Relaxed surfaces of MnCo7 (Im-3m)

Miller indices refer to the conventional cell with roughly a = 5.7 Å. A slab's termination, or an adsorbate's site, needn't be the most stable one. Unless it was free, the lattice is the bulk crystal's, which may come from another functional.

A (110) slab (21 Co and 3 Mn atoms, net moment 50.8 μB), relaxed in r2SCAN with the first 8 atoms held:
24
Lattice="4.8944 0 0 -1.6315 4.6145 0 0 0 24.2706" pbc="T T F"
Mn 0 0 11.136
Co 2.447 0 11.136
Co -0.816 2.307 11.136
Co 1.631 2.307 11.136
Co 0.816 1.154 13.134
Co 3.263 1.154 13.134
Co 0 3.461 13.134
Co 2.447 3.461 13.134
Mn 1.631 2.307 6.922
Co 0 0 7.231
Co 2.447 0 7.283
Co -0.816 2.307 7.283
Co 0.835 1.181 9.112
Co 2.428 3.433 9.112
Co 3.262 1.154 9.159
Co 0.001 3.46 9.159
Co 2.447 0 15.103
Co -0.816 2.307 15.103
Co 0 0 15.191
Mn 1.631 2.307 15.178
Co 3.25 1.163 17.011
Co 0.013 3.451 17.011
Co 0.808 1.143 17.144
Co 2.455 3.471 17.144

A (211) slab (35 Co and 5 Mn atoms, net moment 85.2 μB), relaxed in r2SCAN with the first 16 atoms held:
40
Lattice="4.8944 0 0 0 7.9925 0 0 0 24.6626" pbc="T T F"
Mn 1.631 0 10.601
Co 4.079 0 10.601
Co 1.631 3.996 10.601
Co 4.079 3.996 10.601
Co 0 1.998 11.754
Co 2.447 1.998 11.754
Co 0 5.994 11.754
Co 2.447 5.994 11.754
Co 0.816 0 12.908
Co 3.263 0 12.908
Co 0.816 3.996 12.908
Mn 3.263 3.996 12.908
Co 1.631 1.998 14.062
Co 4.079 1.998 14.062
Co 1.631 5.994 14.062
Co 4.079 5.994 14.062
Co 4.01 1.86 7.243
Co 4.01 6.132 7.243
Co 1.58 1.983 7.35
Co 1.58 6.009 7.35
Mn 4.879 3.996 8.163
Co 0.043 0 8.287
Co 2.469 0 8.269
Co 2.439 3.996 8.284
Co 0.782 2.02 9.486
Co 3.256 2.007 9.455
Co 0.782 5.972 9.486
Co 3.256 5.986 9.455
Mn 0.018 0 15.228
Co 2.465 0 15.162
Co 0.043 3.996 15.157
Co 2.448 3.996 15.241
Co 0.811 2.014 16.395
Co 3.257 1.984 16.408
Co 0.811 5.979 16.395
Co 3.257 6.008 16.408
Co 1.66 0 17.31
Co 4.139 3.996 17.264
Co 4.098 0 17.442
Mn 1.712 3.996 17.64

A (310) slab (42 Co and 6 Mn atoms, net moment 102.9 μB), relaxed in r2SCAN with the first 16 atoms held:
48
Lattice="5.6516 0 0 -2.8258 8.9359 0 0 0 24.1095" pbc="T T F"
Co 1.413 1.787 10.714
Co 4.239 1.787 10.714
Co 0 6.255 10.714
Co 2.826 6.255 10.714
Co 0 0 11.608
Mn 2.826 0 11.608
Co -1.413 4.468 11.608
Co 1.413 4.468 11.608
Co 0 2.681 12.502
Co 2.826 2.681 12.502
Co -1.413 7.149 12.502
Co 1.413 7.149 12.502
Co 1.413 0.894 13.395
Co 4.239 0.894 13.395
Co 0 5.362 13.395
Mn 2.826 5.362 13.395
Co 1.459 0.163 7.254
Co 4.192 0.163 7.254
Co 0 4.449 7.313
Co 2.826 4.434 7.313
Mn 2.826 7.131 7.809
Co 1.407 2.662 8.034
Co 4.244 2.662 8.034
Co 0 7.297 8.096
Co 0 0.887 8.914
Co -1.408 5.409 8.916
Co 1.408 5.409 8.916
Co 2.826 0.897 8.976
Mn 0 3.574 9.799
Co 2.826 3.551 9.805
Co -1.451 8.018 9.814
Co 1.451 8.018 9.814
Co 1.42 3.569 14.276
Co 4.232 3.569 14.276
Co 0 8.05 14.292
Co 2.826 8.064 14.282
Mn 0 1.768 15.212
Co 2.826 1.763 15.239
Co -1.388 6.241 15.197
Co 1.388 6.241 15.197
Co 0 4.392 16.007
Co 2.826 4.463 16.023
Co -1.377 8.897 16.057
Co 1.377 8.897 16.057
Co 2.826 7.186 16.771
Co 1.435 2.711 16.865
Co 4.216 2.711 16.865
Mn 0 6.98 17.108

A (100) slab (28 Co and 4 Mn atoms, net moment 68.7 μB), relaxed in r2SCAN with the first 16 atoms held:
32
Lattice="5.6516 0 0 0 5.6516 0 0 0 24.1702" pbc="T T F"
Co 0 0 9.966
Co 2.826 0 9.966
Co 0 2.826 9.966
Mn 2.826 2.826 9.966
Co 1.413 1.413 11.379
Co 4.239 1.413 11.379
Co 1.413 4.239 11.379
Co 4.239 4.239 11.379
Mn 0 0 12.792
Co 2.826 0 12.792
Co 0 2.826 12.792
Co 2.826 2.826 12.792
Co 1.413 1.413 14.204
Co 4.239 1.413 14.204
Co 1.413 4.239 14.204
Co 4.239 4.239 14.204
Mn 0 0 6.928
Co 2.826 2.826 7.237
Co 2.826 0 7.272
Co 0 2.826 7.272
Co 1.397 1.397 8.503
Co 4.255 1.397 8.503
Co 1.397 4.255 8.503
Co 4.255 4.255 8.503
Co 0 0 15.632
Co 2.826 0 15.706
Co 0 2.826 15.706
Mn 2.826 2.826 15.652
Co 1.396 1.396 16.945
Co 4.256 1.396 16.945
Co 1.396 4.256 16.945
Co 4.256 4.256 16.945

A (321) slab (49 Co and 7 Mn atoms, net moment 119.4 μB), relaxed in r2SCAN with the first 20 atoms held:
56
Lattice="4.8944 0 0 -1.6315 12.2088 0 0 0 24.8531" pbc="T T F"
Co 0.816 0.436 10.916
Co 3.263 0.436 10.916
Co 0 6.54 10.916
Co 2.447 6.54 10.916
Co 0.816 4.36 11.671
Co 3.263 4.36 11.671
Mn 0 10.465 11.671
Co 2.447 10.465 11.671
Co 1.631 2.18 12.427
Co 4.079 2.18 12.427
Co 0.816 8.285 12.427
Co 3.263 8.285 12.427
Co 0 0 13.182
Co 2.447 0 13.182
Co -0.816 6.104 13.182
Mn 1.631 6.104 13.182
Co 0 3.924 13.937
Co 2.447 3.924 13.937
Co -0.816 10.029 13.937
Co 1.631 10.029 13.937
Mn 1.533 11.369 7.042
Co -0.888 11.307 7.379
Co 0.79 3.058 7.969
Co -0.016 9.185 8.01
Co 2.406 9.224 8.019
Co 3.231 3.028 8.106
Mn 3.261 6.926 8.454
Co 1.623 0.912 8.602
Co 4.075 0.876 8.631
Co 0.82 7 8.765
Co 1.646 4.818 9.355
Co 4.11 4.808 9.403
Co 0.802 10.936 9.397
Co 3.219 10.907 9.463
Mn -0.01 2.615 10.15
Co 2.432 2.616 10.212
Co -0.847 8.682 10.162
Co 1.617 8.716 10.169
Co 0.829 1.745 14.656
Mn 3.277 1.757 14.723
Co 0.009 7.849 14.693
Co 2.482 7.873 14.665
Co 2.495 11.747 15.401
Co 0.783 5.623 15.498
Co 3.224 5.654 15.456
Co 0.031 11.784 15.477
Co 1.626 3.469 16.09
Co 4.07 3.52 16.196
Co 0.829 9.581 16.207
Mn 3.285 9.567 16.341
Co 0.004 1.312 16.817
Co -0.745 7.292 16.833
Co 1.683 7.429 16.752
Co 2.459 1.356 16.954
Co 1.678 11.392 17.491
Co -0.749 11.495 17.647

A (321) slab (49 Co and 7 Mn atoms, net moment 119.6 μB), relaxed in r2SCAN with the first 24 atoms held:
56
Lattice="4.8944 0 0 -1.6315 12.2088 0 0 0 24.0979" pbc="T T F"
Co 0.816 3.052 10.161
Co 3.263 3.052 10.161
Co 0 9.157 10.161
Co 2.447 9.157 10.161
Co 1.631 0.872 10.916
Co 4.079 0.872 10.916
Co 0.816 6.976 10.916
Mn 3.263 6.976 10.916
Co 1.631 4.796 11.671
Co 4.079 4.796 11.671
Co 0.816 10.901 11.671
Co 3.263 10.901 11.671
Mn 0 2.616 12.427
Co 2.447 2.616 12.427
Co -0.816 8.721 12.427
Co 1.631 8.721 12.427
Co 0.816 0.436 13.182
Co 3.263 0.436 13.182
Co 0 6.54 13.182
Co 2.447 6.54 13.182
Co 0.816 4.36 13.937
Co 3.263 4.36 13.937
Mn 0 10.465 13.937
Co 2.447 10.465 13.937
Co 2.415 11.771 7.204
Co 3.211 5.633 7.335
Co 0.75 5.76 7.295
Co -0.036 11.765 7.366
Mn 1.583 3.444 7.717
Co 0.803 9.567 7.914
Co 4.042 3.523 8.015
Co 3.236 9.645 8.002
Co 0 1.33 8.602
Co 2.469 1.329 8.645
Co 1.656 7.433 8.637
Co -0.803 7.466 8.581
Co -0.015 5.243 9.422
Co 2.396 5.203 9.419
Mn 1.608 11.332 9.38
Co -0.84 11.349 9.463
Co 1.659 2.169 14.642
Co 4.072 2.149 14.704
Co 0.854 8.263 14.654
Co 3.29 8.285 14.717
Co 4.066 6.085 15.468
Co 0.798 12.195 15.477
Co 3.249 12.2 15.488
Mn 1.618 6.08 15.594
Co 2.49 3.833 16.105
Co 0.002 3.878 16.105
Co 1.627 10.049 16.091
Co -0.827 10.065 16.183
Co 0.878 1.766 16.732
Co 0.038 7.913 16.746
Co 2.5 8.007 16.891
Mn 3.351 1.674 17.074

A (211) slab (35 Co and 5 Mn atoms, net moment 85.3 μB), relaxed in r2SCAN with the first 12 atoms held:
40
Lattice="4.8944 0 0 0 7.9925 0 0 0 25.8162" pbc="T T F"
Co 0.816 1.998 11.754
Co 3.263 1.998 11.754
Co 0.816 5.994 11.754
Co 3.263 5.994 11.754
Mn 1.631 0 12.908
Co 4.079 0 12.908
Co 1.631 3.996 12.908
Co 4.079 3.996 12.908
Co 0 1.998 14.062
Co 2.447 1.998 14.062
Co 0 5.994 14.062
Co 2.447 5.994 14.062
Co 2.394 2.132 7.277
Co 4.849 2.003 7.365
Mn 3.208 7.911 8.101
Co 0.819 4.042 8.31
Co 0.769 0.051 8.422
Co 3.257 4.011 8.427
Co 1.594 2.026 9.446
Co 1.648 6.024 9.417
Co 4.111 6.001 9.418
Co 4.012 1.962 9.474
Co 2.462 0 10.566
Co 2.441 4.01 10.633
Mn 4.888 3.997 10.583
Co 4.883 7.976 10.626
Co 0.822 4.01 15.184
Mn 3.269 3.997 15.233
Co 3.274 7.976 15.19
Co 0.801 0 15.25
Co 4.145 1.962 16.342
Co 1.669 2.026 16.37
Co 1.615 6.024 16.399
Co 4.046 6.001 16.398
Co 2.494 0.051 17.394
Co 0.006 4.011 17.389
Co 2.444 4.042 17.506
Mn 0.055 7.911 17.715
Co 3.308 2.003 18.451
Co 0.869 2.132 18.539

A (210) slab (63 Co and 9 Mn atoms, net moment 153.3 μB), relaxed in r2SCAN with the first 28 atoms held:
72
Lattice="5.6516 0 0 0 12.6373 0 0 0 25.6535" pbc="T T F"
Co 1.413 0.632 10.931
Co 4.239 0.632 10.931
Co 1.413 6.95 10.931
Co 4.239 6.95 10.931
Co 0 5.055 11.563
Co 2.826 5.055 11.563
Co 0 11.374 11.563
Mn 2.826 11.374 11.563
Co 1.413 3.159 12.195
Co 4.239 3.159 12.195
Co 1.413 9.478 12.195
Co 4.239 9.478 12.195
Co 0 1.264 12.827
Co 2.826 1.264 12.827
Mn 0 7.582 12.827
Co 2.826 7.582 12.827
Co 1.413 5.687 13.459
Co 4.239 5.687 13.459
Co 1.413 12.005 13.459
Co 4.239 12.005 13.459
Co 0 3.791 14.09
Mn 2.826 3.791 14.09
Co 0 10.11 14.09
Co 2.826 10.11 14.09
Co 1.413 1.896 14.722
Co 4.239 1.896 14.722
Co 1.413 8.214 14.722
Co 4.239 8.214 14.722
Co 1.467 12.173 7.281
Co 4.184 12.173 7.281
Mn 0 10.165 7.576
Co 2.826 3.727 7.936
Co 0 3.77 7.941
Co 2.826 10.245 7.883
Co 1.402 1.888 8.401
Co 4.25 1.888 8.401
Co 1.408 8.317 8.525
Co 4.244 8.317 8.525
Mn 2.826 6.293 8.819
Co 0 0.005 9.021
Co 2.826 0.007 9.086
Co 0 6.39 9.085
Co 1.409 4.455 9.672
Co 4.243 4.455 9.672
Co 1.372 10.741 9.671
Co 4.279 10.741 9.671
Mn 0 2.523 10.285
Co 2.826 2.499 10.287
Co 0 8.86 10.318
Co 2.826 8.851 10.314
Co 2.826 6.339 15.348
Mn 0 0.004 15.397
Co 2.826 0.007 15.414
Co 0 6.325 15.355
Co 1.415 10.722 15.944
Co 4.237 10.722 15.944
Co 1.389 4.406 16.007
Co 4.262 4.406 16.007
Co 0 2.502 16.557
Co 2.826 2.547 16.586
Mn 2.826 8.817 16.643
Co 0 8.818 16.67
Co 1.425 0.659 17.249
Co 4.226 0.659 17.249
Co 1.37 6.914 17.225
Co 4.282 6.914 17.225
Co 2.826 5.131 17.696
Co 0 11.349 17.747
Co 2.826 11.297 17.763
Mn 0 4.86 18.008
Co 1.4 9.502 18.41
Co 4.251 9.502 18.41

A (210) slab (63 Co and 9 Mn atoms, net moment 153.1 μB), relaxed in r2SCAN with the first 32 atoms held:
72
Lattice="5.6516 0 0 0 12.6373 0 0 0 25.0217" pbc="T T F"
Co 1.413 5.687 10.299
Co 4.239 5.687 10.299
Co 1.413 12.005 10.299
Co 4.239 12.005 10.299
Co 0 3.791 10.931
Co 2.826 3.791 10.931
Mn 0 10.11 10.931
Co 2.826 10.11 10.931
Co 1.413 1.896 11.563
Co 4.239 1.896 11.563
Co 1.413 8.214 11.563
Co 4.239 8.214 11.563
Co 0 0 12.195
Co 2.826 0 12.195
Co 0 6.319 12.195
Mn 2.826 6.319 12.195
Co 1.413 4.423 12.827
Co 4.239 4.423 12.827
Co 1.413 10.742 12.827
Co 4.239 10.742 12.827
Mn 0 2.527 13.459
Co 2.826 2.527 13.459
Co 0 8.846 13.459
Co 2.826 8.846 13.459
Co 1.413 0.632 14.09
Co 4.239 0.632 14.09
Co 1.413 6.95 14.09
Co 4.239 6.95 14.09
Co 0 5.055 14.722
Co 2.826 5.055 14.722
Co 0 11.374 14.722
Mn 2.826 11.374 14.722
Mn 2.826 9.07 7.001
Co 0 2.474 7.31
Co 2.826 2.499 7.332
Co 0 8.797 7.311
Co 1.418 0.608 7.81
Co 4.234 0.608 7.81
Co 1.47 7.079 7.888
Co 4.182 7.079 7.888
Mn 0 5.057 8.182
Co 0 11.349 8.434
Co 2.826 5.137 8.465
Co 2.826 11.392 8.467
Co 1.417 3.205 9.044
Co 4.235 3.205 9.044
Co 1.435 9.505 9.024
Co 4.217 9.505 9.024
Co 0 1.248 9.651
Mn 2.826 1.27 9.657
Co 0 7.568 9.694
Co 2.826 7.602 9.714
Co 1.458 3.166 15.344
Co 4.193 3.166 15.344
Co 1.418 9.466 15.31
Co 4.234 9.466 15.31
Co 0 1.251 15.94
Co 2.826 1.246 16.023
Co 2.826 7.536 16.045
Mn 0 7.582 15.998
Co 1.399 5.672 16.567
Co 4.252 5.672 16.567
Co 1.401 12.02 16.605
Co 4.251 12.02 16.605
Co 0 3.709 17.111
Co 0 10.045 17.12
Co 2.826 10.096 17.11
Mn 2.826 3.769 17.413
Co 1.349 1.791 17.731
Co 4.302 1.791 17.731
Co 1.425 8.248 17.773
Co 4.227 8.248 17.773

A (411) slab (56 Co and 8 Mn atoms, net moment 138 μB), relaxed in r2SCAN with the first 24 atoms held:
64
Lattice="7.9925 0 0 -3.9963 8.4773 0 0 0 24.2706" pbc="T T F"
Co 1.998 2.355 10.47
Co 5.994 2.355 10.47
Co 0 6.593 10.47
Mn 3.996 6.593 10.47
Co 1.998 0 11.136
Co 5.994 0 11.136
Co 0 4.239 11.136
Co 3.996 4.239 11.136
Co 0 1.884 11.802
Mn 3.996 1.884 11.802
Co -1.998 6.123 11.802
Co 1.998 6.123 11.802
Co 1.998 3.768 12.468
Co 5.994 3.768 12.468
Co 0 8.006 12.468
Co 3.996 8.006 12.468
Co 1.998 1.413 13.134
Co 5.994 1.413 13.134
Mn 0 5.652 13.134
Co 3.996 5.652 13.134
Co 0 3.297 13.8
Co 3.996 3.297 13.8
Co -1.998 7.535 13.8
Co 1.998 7.535 13.8
Co 0 1.335 7.278
Co 3.996 1.694 7.28
Co -2.011 5.659 7.356
Co 2.011 5.659 7.356
Mn 0 7.606 7.605
Co 2.044 3.311 7.839
Co 5.948 3.311 7.839
Co 3.996 7.525 7.888
Co 2.004 0.973 8.43
Co 5.989 0.973 8.43
Co 3.996 5.135 8.434
Co 0 5.221 8.428
Mn 0 2.853 9.093
Co -1.984 7.11 9.125
Co 1.984 7.11 9.125
Co 3.996 2.857 9.197
Co 3.996 0.449 9.773
Co 0 0.473 9.807
Co -1.99 4.701 9.818
Co 1.99 4.701 9.818
Mn 0 0.934 14.516
Co 3.996 0.945 14.471
Co -2.007 5.171 14.453
Co 2.007 5.171 14.453
Co 3.996 7.015 15.055
Co 0 7.084 15.11
Co 2.002 2.808 15.181
Co 5.991 2.808 15.181
Co 2.041 0.487 15.822
Co 5.952 0.487 15.822
Co 0 4.839 15.817
Mn 3.996 4.729 15.908
Co 3.996 2.322 16.396
Co 0 2.387 16.417
Co -2.04 6.619 16.396
Co 2.04 6.619 16.396
Co 3.996 8.307 16.893
Co -1.863 4.201 16.995
Co 1.863 4.201 16.995
Mn 0 8.263 17.213

A (332) slab (63 Co and 9 Mn atoms, net moment 153.8 μB), relaxed in r2SCAN with the first 28 atoms held:
72
Lattice="7.9925 0 0 0 9.372 0 0 0 25.1242" pbc="T T F"
Co 1.998 2.556 10.755
Co 5.994 2.556 10.755
Co 1.998 7.242 10.755
Co 5.994 7.242 10.755
Co 0 3.834 11.357
Co 3.996 3.834 11.357
Co 0 8.52 11.357
Mn 3.996 8.52 11.357
Co 1.998 0.426 11.96
Co 5.994 0.426 11.96
Co 1.998 5.112 11.96
Co 5.994 5.112 11.96
Mn 0 1.704 12.562
Co 3.996 1.704 12.562
Co 0 6.39 12.562
Co 3.996 6.39 12.562
Co 1.998 2.982 13.165
Co 5.994 2.982 13.165
Co 1.998 7.668 13.165
Co 5.994 7.668 13.165
Co 0 4.26 13.767
Mn 3.996 4.26 13.767
Co 0 8.946 13.767
Co 3.996 8.946 13.767
Co 1.998 0.852 14.369
Co 5.994 0.852 14.369
Co 1.998 5.538 14.369
Co 5.994 5.538 14.369
Co 6.045 4.276 7.405
Co 5.828 8.866 7.395
Mn 0.063 0.852 7.617
Co 0.082 5.593 7.816
Co 4.03 5.746 7.841
Co 3.903 0.905 7.925
Co 6.007 2.045 8.378
Co 6.059 6.726 8.397
Co 1.959 2.156 8.479
Co 1.995 6.837 8.486
Mn 4.02 3.428 8.813
Co 7.976 3.402 8.887
Co 4.018 8.095 8.886
Co 7.985 8.09 8.908
Co 1.994 9.352 9.443
Co 2.002 4.675 9.477
Co 5.988 4.663 9.624
Co 6.027 9.354 9.599
Co 0.006 1.265 10.124
Mn 0.018 5.96 10.15
Co 3.994 1.3 10.171
Co 3.987 5.955 10.155
Co 0.006 2.143 15
Co 3.994 2.108 14.953
Mn 0.018 6.82 14.974
Co 3.987 6.825 14.969
Co 6.027 3.426 15.526
Co 5.988 8.117 15.5
Co 2.002 8.105 15.647
Co 1.994 3.428 15.681
Co 7.976 0.006 16.237
Co 4.018 4.685 16.239
Co 7.985 4.69 16.216
Mn 4.02 9.353 16.311
Co 1.959 1.252 16.645
Co 1.995 5.943 16.638
Co 6.007 1.363 16.747
Co 6.059 6.054 16.727
Co 3.903 2.503 17.2
Co 4.03 7.034 17.283
Co 0.082 7.187 17.308
Mn 0.063 2.556 17.507
Co 5.828 3.914 17.729
Co 6.045 8.504 17.719

A (332) slab (63 Co and 9 Mn atoms, net moment 153.8 μB), relaxed in r2SCAN with the first 32 atoms held:
72
Lattice="7.9925 0 0 0 9.372 0 0 0 24.5218" pbc="T T F"
Co 0 1.278 10.152
Co 3.996 1.278 10.152
Mn 0 5.964 10.152
Co 3.996 5.964 10.152
Co 1.998 2.556 10.755
Co 5.994 2.556 10.755
Co 1.998 7.242 10.755
Co 5.994 7.242 10.755
Co 0 3.834 11.357
Co 3.996 3.834 11.357
Co 0 8.52 11.357
Mn 3.996 8.52 11.357
Co 1.998 0.426 11.96
Co 5.994 0.426 11.96
Co 1.998 5.112 11.96
Co 5.994 5.112 11.96
Mn 0 1.704 12.562
Co 3.996 1.704 12.562
Co 0 6.39 12.562
Co 3.996 6.39 12.562
Co 1.998 2.982 13.165
Co 5.994 2.982 13.165
Co 1.998 7.668 13.165
Co 5.994 7.668 13.165
Co 0 4.26 13.767
Mn 3.996 4.26 13.767
Co 0 8.946 13.767
Co 3.996 8.946 13.767
Co 1.998 0.852 14.369
Co 5.994 0.852 14.369
Co 1.998 5.538 14.369
Co 5.994 5.538 14.369
Co 2.173 8.864 7.35
Co 5.819 8.864 7.35
Co 2.002 4.3 7.371
Co 5.99 4.3 7.371
Mn 0 0.902 7.598
Co 0 5.602 7.772
Co 3.996 5.677 7.785
Co 3.996 0.914 7.876
Co 1.979 2.092 8.396
Co 6.014 2.092 8.396
Co 1.979 6.774 8.415
Co 6.013 6.774 8.415
Co 0 3.409 8.794
Mn 3.996 3.423 8.78
Co 0 8.095 8.829
Co 3.996 8.085 8.84
Co 2.002 4.66 9.607
Co 5.99 4.66 9.607
Co 1.962 9.355 9.577
Co 6.031 9.355 9.577
Co 3.996 2.12 14.945
Co 0 2.169 14.995
Mn 0 6.839 14.956
Co 3.996 6.845 14.951
Co 2.003 3.439 15.678
Co 5.989 3.439 15.678
Co 1.998 8.105 15.658
Co 5.995 8.105 15.658
Co 0 4.706 16.135
Co 0 0.019 16.162
Co 3.996 4.695 16.2
Mn 3.996 9.37 16.277
Co 1.964 1.301 16.654
Co 6.029 1.301 16.654
Co 1.95 5.941 16.652
Co 6.042 5.941 16.652
Co 3.996 2.493 17.179
Co 3.996 6.998 17.217
Co 0 7.208 17.255
Mn 0 2.62 17.456

A (210) slab (63 Co and 9 Mn atoms, net moment 154 μB), relaxed in r2SCAN with the first 28 atoms held:
72
Lattice="5.6516 0 0 0 12.6373 0 0 0 25.6535" pbc="T T F"
Co 1.413 4.423 10.931
Co 4.239 4.423 10.931
Co 1.413 10.742 10.931
Co 4.239 10.742 10.931
Mn 0 2.527 11.563
Co 2.826 2.527 11.563
Co 0 8.846 11.563
Co 2.826 8.846 11.563
Co 1.413 0.632 12.195
Co 4.239 0.632 12.195
Co 1.413 6.95 12.195
Co 4.239 6.95 12.195
Co 0 5.055 12.827
Co 2.826 5.055 12.827
Co 0 11.374 12.827
Mn 2.826 11.374 12.827
Co 1.413 3.159 13.459
Co 4.239 3.159 13.459
Co 1.413 9.478 13.459
Co 4.239 9.478 13.459
Co 0 1.264 14.09
Co 2.826 1.264 14.09
Mn 0 7.582 14.09
Co 2.826 7.582 14.09
Co 1.413 5.687 14.722
Co 4.239 5.687 14.722
Co 1.413 12.005 14.722
Co 4.239 12.005 14.722
Co 1.556 9.451 7.296
Co 4.34 3.31 7.385
Mn 2.743 1.398 7.629
Co 5.605 1.295 7.905
Co 0.033 7.635 7.91
Co 2.888 7.609 7.95
Co 1.424 5.677 8.397
Co 4.274 5.665 8.381
Co 1.412 12.027 8.429
Co 4.185 12.122 8.477
Mn 5.577 10.107 8.911
Co 2.798 3.808 9.029
Co 2.832 10.162 9.038
Co 0.076 3.78 9.073
Co 1.431 1.902 9.674
Co 4.192 1.91 9.671
Co 4.245 8.228 9.718
Co 1.412 8.251 9.702
Co 2.805 0 10.303
Co 0.007 6.303 10.252
Mn 2.833 6.311 10.257
Co 5.647 12.629 10.293
Co 0.007 3.806 15.402
Mn 2.833 3.799 15.397
Co 2.805 10.11 15.35
Co 5.647 10.118 15.361
Co 4.245 1.882 15.936
Co 1.412 1.859 15.952
Co 1.431 8.208 15.98
Co 4.192 8.2 15.983
Co 0.076 6.33 16.581
Co 2.798 6.302 16.625
Co 2.832 12.585 16.616
Mn 5.577 0.003 16.742
Co 4.185 10.625 17.177
Co 1.412 10.72 17.225
Co 1.424 4.433 17.256
Co 4.274 4.445 17.273
Co 0.033 2.475 17.743
Co 2.888 2.501 17.704
Co 5.605 8.814 17.748
Mn 2.743 8.712 18.025
Co 4.34 6.799 18.268
Co 1.556 0.658 18.358

A (111) slab (49 Co and 7 Mn atoms, net moment 119.1 μB), relaxed in r2SCAN with the first 24 atoms held:
56
Lattice="7.9925 0 0 3.9963 6.9217 0 0 0 24.8845" pbc="T T F"
Mn 3.996 2.307 10.403
Co 7.993 2.307 10.403
Co 5.994 5.768 10.403
Co 9.991 5.768 10.403
Co 0 0 11.219
Co 3.996 0 11.219
Co 1.998 3.461 11.219
Co 5.994 3.461 11.219
Co 1.998 1.154 12.034
Co 5.994 1.154 12.034
Co 3.996 4.614 12.034
Mn 7.993 4.614 12.034
Co 3.996 2.307 12.85
Co 7.993 2.307 12.85
Co 5.994 5.768 12.85
Co 9.991 5.768 12.85
Mn 0 0 13.666
Co 3.996 0 13.666
Co 1.998 3.461 13.666
Co 5.994 3.461 13.666
Co 1.998 1.154 14.482
Co 5.994 1.154 14.482
Co 3.996 4.614 14.482
Co 7.993 4.614 14.482
Mn 7.993 4.614 7.056
Co 1.964 1.134 7.349
Co 6.029 1.134 7.349
Co 3.996 4.654 7.349
Co 3.996 2.307 7.968
Co 7.993 2.345 8.044
Co 6.027 5.749 8.044
Co 9.958 5.749 8.044
Mn 0 0 8.648
Co 3.996 0.009 8.667
Co 2.006 3.456 8.667
Co 5.986 3.456 8.667
Co 1.991 1.15 9.628
Co 6.001 1.15 9.628
Co 3.996 4.622 9.628
Co 7.993 4.614 9.571
Mn 3.996 2.307 15.292
Co 7.993 2.339 15.274
Co 6.022 5.752 15.274
Co 9.963 5.752 15.274
Co 0 0 16.178
Co 6.017 3.474 16.199
Co 9.968 3.474 16.199
Co 7.993 6.896 16.199
Co 2.049 1.183 16.821
Co 5.943 1.183 16.821
Co 3.996 4.555 16.821
Mn 7.993 4.614 17.084
Co 7.993 2.041 17.567
Co 3.996 2.307 17.637
Co 5.764 5.901 17.567
Co 10.221 5.901 17.567
